Relaxed structures from a DFT study of Cl at the coincidence interface of Rh(111) with Ti-terminated TiN(111)

They can include metastable forms and reference structures, such as a clean host or a free molecule. Learned potentials proposed many of the starting structures, and made any amorphous part.

A slab (ClN39Rh96Ti52, net moment 9.8 μB), relaxed in r2SCAN with the first 42 atoms held:
188
Lattice="10.7495 0 0 -5.3747 9.3093 0 0 0 33.36" pbc="T T F"
N -0.822 3.368 12.535
N 2.042 4.051 12.544
N -2.903 5.515 12.544
N -0.008 6.21 12.513
N 2.861 6.926 12.535
N -2.062 8.337 12.535
N 0.837 9.066 12.544
N 9.095 0.505 12.559
N 1.25 1.18 12.559
N 4.157 1.887 12.59
N 7.029 2.67 12.59
N 4.915 4.766 12.59
N 5.756 7.637 12.559
Ti 10.742 0.004 13.714
Ti 2.906 0.68 13.732
Ti 5.868 1.401 13.734
Ti 8.7 2.19 13.732
Ti 0.792 2.842 13.739
Ti 3.639 3.526 13.734
Ti 6.594 4.394 13.734
Ti -1.244 5.057 13.727
Ti 1.609 5.716 13.727
Ti 4.495 6.453 13.732
Ti -3.324 7.202 13.739
Ti -0.388 7.858 13.727
Ti 2.509 8.586 13.739
Rh -0.04 1.537 15.825
Rh -0.008 6.21 15.833
Rh 4.056 8.519 15.825
Rh -4.039 8.576 15.825
Rh 8.003 1.464 15.874
Rh 2.625 1.646 15.874
Rh -1.332 3.81 15.857
Rh 1.386 3.95 15.861
Rh -2.662 6.133 15.861
Rh 5.472 6.212 15.874
Rh 2.733 6.264 15.857
Rh 1.253 8.548 15.861
Rh -1.425 8.557 15.857
Rh 5.28 1.582 15.988
Rh 6.731 3.795 15.988
Rh 4.089 3.945 15.988
Cl -0.008 6.21 4.706
Ti 10.741 0.005 6.501
Ti 2.884 0.715 6.508
Ti 5.783 1.434 6.509
Ti 8.679 2.154 6.508
Ti 0.826 2.839 6.509
Ti 3.709 3.584 6.509
Ti 6.607 4.305 6.509
Ti -1.262 5.005 6.506
Ti 1.664 5.728 6.506
Ti 4.536 6.453 6.508
Ti -3.346 7.174 6.509
Ti -0.426 7.9 6.506
Ti 2.494 8.619 6.509
N 4.536 0.26 7.638
N 7.435 0.967 7.639
N -0.42 1.674 7.639
N 2.479 2.387 7.639
N 5.367 3.107 7.637
N 8.248 3.812 7.638
N 0.407 4.537 7.609
N 3.316 5.25 7.638
N 6.187 5.969 7.639
N -1.664 6.688 7.609
N 1.234 7.406 7.609
N 4.127 8.122 7.638
N -3.73 8.836 7.639
Ti 9.089 0.487 8.848
Ti 1.237 1.194 8.848
Ti -0.836 3.353 8.841
Ti 2.057 4.062 8.84
Ti -2.9 5.497 8.84
Ti -0.008 6.21 8.831
Ti 2.882 6.922 8.841
Ti 5.775 7.641 8.847
Ti -2.069 8.357 8.841
Ti 0.821 9.073 8.84
Ti 4.129 1.912 8.852
Ti 7.022 2.634 8.851
Ti 4.95 4.778 8.851
N 10.742 0.004 10.1
N 2.89 0.714 10.099
N 5.784 1.44 10.107
N 8.678 2.159 10.1
N 0.825 2.868 10.094
N 3.714 3.58 10.107
N 6.602 4.303 10.107
N -1.248 5.019 10.085
N 1.644 5.733 10.085
N 4.532 6.449 10.099
N -3.319 7.161 10.094
N -0.421 7.88 10.085
N 2.471 8.603 10.094
Ti -0.411 1.681 11.343
Ti 4.116 8.126 11.343
Ti -3.729 8.824 11.343
Ti 4.551 0.238 11.359
Ti 7.446 0.97 11.36
Ti 2.476 2.376 11.36
Ti 5.367 3.108 11.389
Ti 8.26 3.836 11.359
Ti 0.413 4.54 11.351
Ti 3.29 5.249 11.359
Ti 6.179 5.977 11.36
Ti -1.665 6.681 11.351
Ti 1.228 7.41 11.351
Rh 1.329 0.796 18.114
Rh 6.672 0.759 18.148
Rh 9.39 0.765 18.114
Rh 0.009 3.123 18.119
Rh 2.682 3.153 18.148
Rh -1.328 5.418 18.137
Rh 6.751 5.411 18.149
Rh 1.34 5.462 18.137
Rh -2.689 7.74 18.119
Rh -0.032 7.752 18.137
Rh 2.659 7.769 18.119
Rh 5.386 7.762 18.114
Rh 3.984 0.775 18.155
Rh 5.368 3.108 18.191
Rh 8.081 3.075 18.154
Rh 4.04 5.473 18.155
Rh 2.666 0 20.321
Rh 5.35 0.003 20.332
Rh 8.053 0.007 20.318
Rh 10.743 0.005 20.309
Rh -1.338 2.321 20.32
Rh 1.341 2.333 20.318
Rh 4.016 2.336 20.34
Rh 6.713 2.323 20.34
Rh 8.067 4.644 20.332
Rh 0.005 4.656 20.323
Rh 2.689 4.676 20.331
Rh 5.376 4.664 20.341
Rh -1.357 6.979 20.323
Rh 1.335 6.997 20.323
Rh 4.029 7.002 20.32
Rh 6.712 6.983 20.319
Rh -0.002 1.554 22.526
Rh 2.679 1.553 22.529
Rh 5.369 1.554 22.532
Rh 8.063 1.553 22.529
Rh -1.343 3.881 22.524
Rh 1.341 3.884 22.523
Rh 4.026 3.886 22.532
Rh 6.718 3.883 22.532
Rh -2.691 6.21 22.524
Rh -0.004 6.211 22.52
Rh 2.683 6.216 22.524
Rh 5.371 6.216 22.529
Rh -4.038 8.537 22.526
Rh -1.352 8.536 22.525
Rh 1.339 8.538 22.523
Rh 4.028 8.541 22.526
Rh 1.337 0.779 24.71
Rh 4.023 0.779 24.706
Rh 6.713 0.78 24.705
Rh 9.401 0.78 24.71
Rh -0.004 3.107 24.706
Rh 2.681 3.108 24.706
Rh 5.369 3.108 24.708
Rh 8.058 3.107 24.706
Rh -1.349 5.434 24.703
Rh 1.338 5.437 24.703
Rh 4.025 5.437 24.706
Rh 6.713 5.436 24.706
Rh -2.695 7.761 24.706
Rh -0.008 7.762 24.704
Rh 2.681 7.764 24.706
Rh 5.368 7.764 24.71
Rh -0.002 0.005 26.864
Rh 2.686 0.003 26.862
Rh 5.372 0.004 26.859
Rh 8.059 0.006 26.862
Rh -1.344 2.333 26.862
Rh 1.344 2.332 26.862
Rh 4.03 2.331 26.861
Rh 6.717 2.332 26.861
Rh -2.689 4.659 26.859
Rh 0 4.66 26.858
Rh 2.685 4.66 26.859
Rh 5.372 4.659 26.861
Rh -1.346 6.985 26.858
Rh 1.341 6.987 26.858
Rh 4.028 6.987 26.862
Rh 6.715 6.985 26.862

A slab (ClN39Rh96Ti52, net moment 9.9 μB), relaxed in r2SCAN with the first 42 atoms held:
188
Lattice="10.7495 0 0 -5.3747 9.3093 0 0 0 33.36" pbc="T T F"
N -0.822 3.368 12.535
N 2.042 4.051 12.544
N -2.903 5.515 12.544
N -0.008 6.21 12.513
N 2.861 6.926 12.535
N -2.062 8.337 12.535
N 0.837 9.066 12.544
N 9.095 0.505 12.559
N 1.25 1.18 12.559
N 4.157 1.887 12.59
N 7.029 2.67 12.59
N 4.915 4.766 12.59
N 5.756 7.637 12.559
Ti 10.742 0.004 13.714
Ti 2.906 0.68 13.732
Ti 5.868 1.401 13.734
Ti 8.7 2.19 13.732
Ti 0.792 2.842 13.739
Ti 3.639 3.526 13.734
Ti 6.594 4.394 13.734
Ti -1.244 5.057 13.727
Ti 1.609 5.716 13.727
Ti 4.495 6.453 13.732
Ti -3.324 7.202 13.739
Ti -0.388 7.858 13.727
Ti 2.509 8.586 13.739
Rh -0.04 1.537 15.825
Rh -0.008 6.21 15.833
Rh 4.056 8.519 15.825
Rh -4.039 8.576 15.825
Rh 8.003 1.464 15.874
Rh 2.625 1.646 15.874
Rh -1.332 3.81 15.857
Rh 1.386 3.95 15.861
Rh -2.662 6.133 15.861
Rh 5.472 6.212 15.874
Rh 2.733 6.264 15.857
Rh 1.253 8.548 15.861
Rh -1.425 8.557 15.857
Rh 5.28 1.582 15.988
Rh 6.731 3.795 15.988
Rh 4.089 3.945 15.988
Cl 4.126 8.119 4.665
Ti 10.743 0.007 6.481
Ti 2.877 0.717 6.506
Ti 5.788 1.431 6.511
Ti 8.67 2.169 6.513
Ti 0.816 2.853 6.506
Ti 3.715 3.595 6.511
Ti 6.595 4.31 6.512
Ti -1.249 5.015 6.504
Ti 1.634 5.723 6.512
Ti 4.54 6.446 6.485
Ti -3.301 7.16 6.511
Ti -0.409 7.888 6.507
Ti 2.47 8.6 6.484
N 4.54 0.246 7.633
N 7.438 0.965 7.631
N -0.424 1.675 7.63
N 2.477 2.389 7.632
N 5.366 3.106 7.636
N 8.257 3.826 7.635
N 0.406 4.535 7.63
N 3.296 5.256 7.632
N 6.192 5.975 7.633
N -1.66 6.689 7.631
N 1.236 7.402 7.63
N 4.125 8.121 7.646
N -3.729 8.83 7.629
Ti 9.086 0.491 8.842
Ti 1.234 1.194 8.84
Ti -0.836 3.349 8.844
Ti 2.058 4.057 8.845
Ti 4.95 4.778 8.85
Ti -2.904 5.497 8.844
Ti -0.009 6.21 8.839
Ti 2.882 6.919 8.842
Ti 5.785 7.641 8.841
Ti -2.071 8.36 8.844
Ti 0.825 9.078 8.841
Ti 4.13 1.914 8.852
Ti 7.019 2.635 8.853
N 10.74 0.003 10.092
N 2.889 0.716 10.098
N 5.783 1.44 10.106
N 8.676 2.158 10.098
N 0.825 2.864 10.094
N 3.715 3.581 10.106
N 6.601 4.301 10.106
N -1.249 5.017 10.09
N 1.647 5.732 10.088
N 4.533 6.451 10.095
N -3.321 7.162 10.093
N -0.421 7.884 10.089
N 2.474 8.604 10.09
Ti -0.41 1.68 11.343
Ti 4.117 8.126 11.341
Ti -3.729 8.826 11.343
Ti 4.551 0.238 11.361
Ti 7.446 0.971 11.36
Ti 2.478 2.375 11.36
Ti 5.367 3.107 11.387
Ti 8.26 3.835 11.361
Ti 0.414 4.54 11.352
Ti 3.29 5.248 11.361
Ti 6.176 5.976 11.36
Ti -1.666 6.682 11.352
Ti 1.229 7.412 11.352
Rh 1.329 0.796 18.114
Rh 6.672 0.759 18.148
Rh 9.39 0.766 18.114
Rh 0.009 3.123 18.118
Rh 2.682 3.154 18.147
Rh -1.328 5.419 18.137
Rh 6.751 5.411 18.148
Rh 1.34 5.463 18.137
Rh -2.689 7.741 18.119
Rh -0.032 7.752 18.137
Rh 2.659 7.769 18.119
Rh 5.386 7.762 18.114
Rh 3.984 0.775 18.155
Rh 5.368 3.108 18.191
Rh 8.081 3.075 18.154
Rh 4.04 5.474 18.154
Rh 2.666 0 20.32
Rh 5.35 0.003 20.331
Rh 8.053 0.007 20.318
Rh 10.743 0.005 20.309
Rh -1.338 2.321 20.32
Rh 1.341 2.334 20.318
Rh 4.016 2.336 20.34
Rh 6.713 2.323 20.34
Rh 8.067 4.644 20.332
Rh 0.004 4.656 20.323
Rh 2.689 4.676 20.331
Rh 5.376 4.665 20.34
Rh -1.357 6.979 20.323
Rh 1.335 6.997 20.323
Rh 4.029 7.003 20.32
Rh 6.712 6.983 20.318
Rh -0.002 1.554 22.525
Rh 2.679 1.553 22.529
Rh 5.369 1.554 22.532
Rh 8.063 1.554 22.528
Rh -1.343 3.881 22.524
Rh 1.34 3.884 22.523
Rh 4.026 3.886 22.532
Rh 6.717 3.883 22.532
Rh -2.691 6.21 22.523
Rh -0.004 6.211 22.52
Rh 2.683 6.216 22.524
Rh 5.371 6.216 22.529
Rh -4.038 8.537 22.526
Rh -1.352 8.536 22.524
Rh 1.339 8.539 22.523
Rh 4.028 8.541 22.525
Rh 1.336 0.78 24.71
Rh 4.023 0.78 24.706
Rh 6.712 0.78 24.705
Rh 9.401 0.781 24.709
Rh -0.004 3.107 24.705
Rh 2.68 3.108 24.705
Rh 5.369 3.108 24.707
Rh 8.058 3.107 24.706
Rh -1.349 5.434 24.703
Rh 1.338 5.437 24.703
Rh 4.025 5.438 24.706
Rh 6.712 5.436 24.705
Rh -2.695 7.761 24.705
Rh -0.008 7.762 24.703
Rh 2.68 7.765 24.705
Rh 5.368 7.764 24.709
Rh -0.002 0.005 26.864
Rh 2.686 0.003 26.862
Rh 5.372 0.004 26.859
Rh 8.059 0.007 26.861
Rh -1.344 2.333 26.861
Rh 1.344 2.332 26.862
Rh 4.03 2.331 26.861
Rh 6.717 2.333 26.861
Rh -2.689 4.659 26.859
Rh -0.001 4.66 26.858
Rh 2.685 4.66 26.859
Rh 5.372 4.659 26.861
Rh -1.346 6.986 26.858
Rh 1.341 6.988 26.858
Rh 4.028 6.987 26.862
Rh 6.715 6.985 26.861

A slab (ClN39Rh96Ti52, net moment 8.5 μB), relaxed in r2SCAN with the first 42 atoms held:
188
Lattice="10.7495 0 0 -5.3747 9.3093 0 0 0 33.36" pbc="T T F"
N -0.822 3.368 12.535
N 2.042 4.051 12.544
N -2.903 5.515 12.544
N -0.008 6.21 12.513
N 2.861 6.926 12.535
N -2.062 8.337 12.535
N 0.837 9.066 12.544
N 9.095 0.505 12.559
N 1.25 1.18 12.559
N 4.157 1.887 12.59
N 7.029 2.67 12.59
N 4.915 4.766 12.59
N 5.756 7.637 12.559
Ti 10.742 0.004 13.714
Ti 2.906 0.68 13.732
Ti 5.868 1.401 13.734
Ti 8.7 2.19 13.732
Ti 0.792 2.842 13.739
Ti 3.639 3.526 13.734
Ti 6.594 4.394 13.734
Ti -1.244 5.057 13.727
Ti 1.609 5.716 13.727
Ti 4.495 6.453 13.732
Ti -3.324 7.202 13.739
Ti -0.388 7.858 13.727
Ti 2.509 8.586 13.739
Rh -0.04 1.537 15.825
Rh -0.008 6.21 15.833
Rh 4.056 8.519 15.825
Rh -4.039 8.576 15.825
Rh 8.003 1.464 15.874
Rh 2.625 1.646 15.874
Rh -1.332 3.81 15.857
Rh 1.386 3.95 15.861
Rh -2.662 6.133 15.861
Rh 5.472 6.212 15.874
Rh 2.733 6.264 15.857
Rh 1.253 8.548 15.861
Rh -1.425 8.557 15.857
Rh 5.28 1.582 15.988
Rh 6.731 3.795 15.988
Rh 4.089 3.945 15.988
Ti 10.741 0.005 6.5
Ti 2.886 0.721 6.504
Ti 5.779 1.438 6.508
Ti 8.673 2.153 6.504
Ti 0.819 2.868 6.503
Ti 3.713 3.585 6.508
Ti 6.606 4.3 6.508
Ti -1.249 5.016 6.503
Ti 1.647 5.734 6.503
Ti 4.54 6.449 6.504
Ti -3.317 7.165 6.503
Ti -0.423 7.883 6.503
Ti 2.472 8.599 6.503
N 4.54 0.244 7.633
N 7.434 0.962 7.633
N -0.42 1.676 7.63
N 2.475 2.39 7.633
N 5.367 3.107 7.637
N 8.26 3.824 7.633
N 0.407 4.538 7.63
N 3.3 5.255 7.633
N 6.191 5.971 7.633
N -1.663 6.688 7.63
N 1.233 7.406 7.63
N 4.125 8.121 7.63
N -3.729 8.835 7.63
Ti 9.088 0.485 8.842
Ti 1.235 1.196 8.842
Ti -0.837 3.348 8.843
Ti 2.059 4.058 8.843
Ti -2.905 5.497 8.843
Ti -0.008 6.211 8.838
Ti 2.886 6.925 8.843
Ti 5.778 7.642 8.842
Ti -2.073 8.36 8.843
Ti 0.823 9.077 8.843
Ti 4.13 1.913 8.851
Ti 7.02 2.634 8.851
Ti 4.952 4.776 8.851
N 10.741 0.004 10.096
N 2.889 0.716 10.098
N 5.783 1.44 10.106
N 8.677 2.158 10.098
N 0.825 2.866 10.093
N 3.715 3.581 10.106
N 6.603 4.301 10.106
N -1.249 5.017 10.089
N 1.646 5.733 10.089
N 4.534 6.449 10.098
N -3.321 7.162 10.093
N -0.421 7.883 10.089
N 2.472 8.604 10.093
Ti -0.411 1.68 11.343
Ti 4.117 8.126 11.343
Ti -3.729 8.825 11.343
Ti 4.551 0.238 11.361
Ti 7.446 0.971 11.359
Ti 2.477 2.375 11.359
Ti 5.367 3.108 11.387
Ti 8.26 3.836 11.36
Ti 0.413 4.539 11.352
Ti 3.289 5.249 11.361
Ti 6.177 5.977 11.359
Ti -1.665 6.681 11.352
Ti 1.228 7.411 11.352
Rh 1.329 0.797 18.115
Rh 6.672 0.759 18.147
Rh 9.39 0.765 18.114
Rh 0.009 3.123 18.119
Rh 2.682 3.154 18.147
Rh -1.327 5.418 18.138
Rh 6.751 5.414 18.15
Rh 1.34 5.462 18.137
Rh -2.69 7.739 18.12
Rh -0.032 7.752 18.137
Rh 2.66 7.769 18.119
Rh 5.388 7.761 18.115
Rh 3.984 0.775 18.155
Rh 5.368 3.108 18.19
Rh 8.081 3.075 18.154
Rh 4.039 5.473 18.155
Rh 2.667 0.005 20.321
Rh 5.349 0.003 20.331
Rh 8.051 0.007 20.317
Rh 10.742 0.009 20.31
Rh -1.337 2.321 20.322
Rh 1.341 2.335 20.32
Rh 4.015 2.337 20.342
Rh 6.713 2.322 20.339
Rh -2.68 4.64 20.332
Rh 0.005 4.655 20.325
Rh 2.688 4.675 20.334
Rh 5.373 4.661 20.341
Rh -1.353 6.978 20.323
Rh 1.335 6.995 20.324
Rh 4.024 7.002 20.321
Rh 6.711 6.984 20.308
Rh 0 1.549 22.53
Rh 2.676 1.549 22.533
Rh 5.368 1.554 22.53
Rh 8.063 1.554 22.526
Rh -1.347 3.885 22.529
Rh 1.34 3.884 22.522
Rh 4.03 3.89 22.536
Rh 6.718 3.885 22.53
Rh -2.698 6.214 22.514
Rh -0.01 6.212 22.524
Rh 2.688 6.217 22.528
Rh 5.378 6.219 22.518
Rh -4.038 8.53 22.515
Rh -1.355 8.535 22.523
Rh 1.338 8.538 22.521
Rh 4.03 8.539 22.524
Rh 1.336 0.8 24.741
Rh 4.022 0.781 24.702
Rh 6.713 0.78 24.7
Rh 9.401 0.781 24.705
Rh -0.002 3.108 24.703
Rh 2.678 3.11 24.703
Rh 5.367 3.107 24.703
Rh 8.059 3.106 24.701
Rh -1.332 5.423 24.735
Rh 1.338 5.434 24.7
Rh 4.007 5.427 24.736
Rh 6.712 5.437 24.697
Rh -2.697 7.762 24.697
Rh -0.007 7.761 24.699
Rh 2.679 7.764 24.701
Rh 5.368 7.763 24.7
Rh 1.34 7.025 26.849
Rh 5.371 0.004 26.855
Rh 8.06 0.006 26.858
Rh 1.344 2.282 26.899
Rh 4.061 2.313 26.852
Rh 6.717 2.333 26.857
Rh 9.373 2.314 26.853
Rh -0.044 4.685 26.895
Rh 2.727 4.684 26.894
Rh 5.386 4.66 26.858
Rh 8.046 4.662 26.855
Rh -1.356 6.998 26.854
Rh 4.036 6.998 26.858
Rh 6.715 6.985 26.854
Rh -2.685 9.299 26.859
Rh 5.367 9.3 26.86
Cl 1.337 3.883 28.732

A slab (ClN39Rh95Ti52, net moment 7.5 μB), relaxed in r2SCAN with the first 42 atoms held:
187
Lattice="10.7495 0 0 -5.3747 9.3093 0 0 0 33.36" pbc="T T F"
N -0.822 3.368 12.535
N 2.042 4.051 12.544
N -2.903 5.515 12.544
N -0.008 6.21 12.513
N 2.861 6.926 12.535
N -2.062 8.337 12.535
N 0.837 9.066 12.544
N 9.095 0.505 12.559
N 1.25 1.18 12.559
N 4.157 1.887 12.59
N 7.029 2.67 12.59
N 4.915 4.766 12.59
N 5.756 7.637 12.559
Ti 10.742 0.004 13.714
Ti 2.906 0.68 13.732
Ti 5.868 1.401 13.734
Ti 8.7 2.19 13.732
Ti 0.792 2.842 13.739
Ti 3.639 3.526 13.734
Ti 6.594 4.394 13.734
Ti -1.244 5.057 13.727
Ti 1.609 5.716 13.727
Ti 4.495 6.453 13.732
Ti -3.324 7.202 13.739
Ti -0.388 7.858 13.727
Ti 2.509 8.586 13.739
Rh -0.04 1.537 15.825
Rh -0.008 6.21 15.833
Rh 4.056 8.519 15.825
Rh -4.039 8.576 15.825
Rh 8.003 1.464 15.874
Rh 2.625 1.646 15.874
Rh -1.332 3.81 15.857
Rh 1.386 3.95 15.861
Rh -2.662 6.133 15.861
Rh 5.472 6.212 15.874
Rh 2.733 6.264 15.857
Rh 1.253 8.548 15.861
Rh -1.425 8.557 15.857
Rh 5.28 1.582 15.988
Rh 6.731 3.795 15.988
Rh 4.089 3.945 15.988
Cl 0.406 4.54 4.665
Ti -0.008 0.015 6.503
Ti 2.875 0.732 6.508
Ti 5.779 1.438 6.509
Ti 8.661 2.142 6.513
Ti 0.82 2.866 6.484
Ti 3.729 3.579 6.517
Ti 6.62 4.305 6.512
Ti -1.251 5.017 6.484
Ti 1.649 5.736 6.484
Ti 4.53 6.445 6.507
Ti -3.308 7.159 6.506
Ti -0.426 7.899 6.512
Ti 2.47 8.584 6.507
N 4.537 0.246 7.635
N 7.434 0.959 7.634
N -0.424 1.678 7.629
N 2.477 2.394 7.633
N 5.371 3.109 7.638
N 8.262 3.82 7.634
N 0.407 4.538 7.646
N 3.301 5.25 7.632
N 6.19 5.972 7.632
N -1.66 6.691 7.628
N 1.229 7.405 7.63
N 4.127 8.121 7.629
N -3.73 8.833 7.629
Ti 9.087 0.483 8.843
Ti 1.233 1.198 8.84
Ti -0.841 3.342 8.843
Ti 2.066 4.057 8.843
Ti -2.903 5.498 8.841
Ti -0.011 6.217 8.838
Ti 2.886 6.922 8.841
Ti 5.778 7.642 8.842
Ti -2.073 8.362 8.845
Ti 0.823 9.078 8.844
Ti 4.131 1.913 8.852
Ti 7.018 2.633 8.853
Ti 4.953 4.776 8.853
N 10.742 0.004 10.096
N 2.888 0.716 10.099
N 5.783 1.44 10.108
N 8.677 2.158 10.098
N 0.824 2.868 10.09
N 3.715 3.582 10.106
N 6.603 4.303 10.107
N -1.247 5.016 10.085
N 1.645 5.731 10.085
N 4.534 6.449 10.098
N -3.321 7.162 10.093
N -0.422 7.882 10.088
N 2.473 8.603 10.094
Ti -0.41 1.68 11.343
Ti 0.413 4.539 11.35
Ti 4.118 8.126 11.343
Ti -3.729 8.824 11.343
Ti 4.551 0.237 11.361
Ti 7.447 0.972 11.36
Ti 2.476 2.374 11.359
Ti 5.366 3.108 11.387
Ti 8.26 3.837 11.36
Ti 3.289 5.25 11.361
Ti 6.177 5.977 11.36
Ti -1.666 6.681 11.352
Ti 1.229 7.41 11.352
Rh 1.329 0.795 18.112
Rh 6.673 0.759 18.147
Rh 9.39 0.765 18.112
Rh 0.009 3.122 18.12
Rh 2.682 3.153 18.148
Rh -1.328 5.418 18.137
Rh 6.751 5.412 18.146
Rh -2.69 7.741 18.118
Rh -0.032 7.752 18.137
Rh 2.659 7.768 18.119
Rh 5.386 7.762 18.113
Rh 3.983 0.775 18.152
Rh 5.369 3.107 18.189
Rh 8.08 3.075 18.153
Rh 1.34 5.462 18.153
Rh 4.04 5.473 18.155
Rh 2.666 0 20.318
Rh 5.35 0.005 20.329
Rh 8.053 0.009 20.316
Rh 10.743 0.005 20.307
Rh 1.341 2.333 20.316
Rh 4.019 2.334 20.338
Rh 6.714 2.322 20.344
Rh 9.409 2.319 20.318
Rh 8.065 4.642 20.329
Rh 0 4.653 20.332
Rh 2.693 4.673 20.34
Rh 5.378 4.663 20.338
Rh -1.357 6.979 20.321
Rh 1.335 7 20.331
Rh 4.029 7.002 20.319
Rh 6.712 6.982 20.316
Rh -0.004 1.553 22.522
Rh 2.681 1.553 22.525
Rh 5.373 1.557 22.535
Rh 8.058 1.555 22.532
Rh -1.343 3.881 22.516
Rh 1.34 3.88 22.532
Rh 4.025 3.886 22.523
Rh 6.717 3.877 22.535
Rh -2.692 6.208 22.52
Rh -0.008 6.212 22.527
Rh 2.686 6.217 22.533
Rh 5.372 6.214 22.526
Rh -4.038 8.537 22.523
Rh -1.35 8.538 22.521
Rh 1.339 8.538 22.515
Rh 4.027 8.542 22.522
Rh 1.337 0.779 24.701
Rh 4.036 0.787 24.703
Rh 6.713 0.811 24.746
Rh 9.389 0.788 24.708
Rh -0.013 3.109 24.695
Rh 2.689 3.11 24.695
Rh 5.396 3.092 24.746
Rh 8.031 3.091 24.746
Rh -1.351 5.426 24.693
Rh 1.338 5.436 24.699
Rh 4.027 5.429 24.695
Rh 6.713 5.421 24.703
Rh -2.694 7.76 24.696
Rh -0.002 7.768 24.692
Rh 2.674 7.772 24.695
Rh 5.367 7.764 24.701
Rh -1.313 2.331 26.836
Rh 3.998 2.331 26.836
Rh -2.675 4.687 26.834
Rh -0.005 4.656 26.85
Rh 5.356 4.687 26.835
Rh 1.339 6.99 26.85
Rh -0.021 9.285 26.834
Rh 2.699 9.288 26.837
Rh -0.003 0.004 26.86
Rh 2.685 0.003 26.857
Rh 1.343 2.331 26.855
Rh 2.687 4.658 26.851
Rh -1.347 6.985 26.852
Rh 4.026 6.987 26.855
Rh 6.714 6.984 26.857
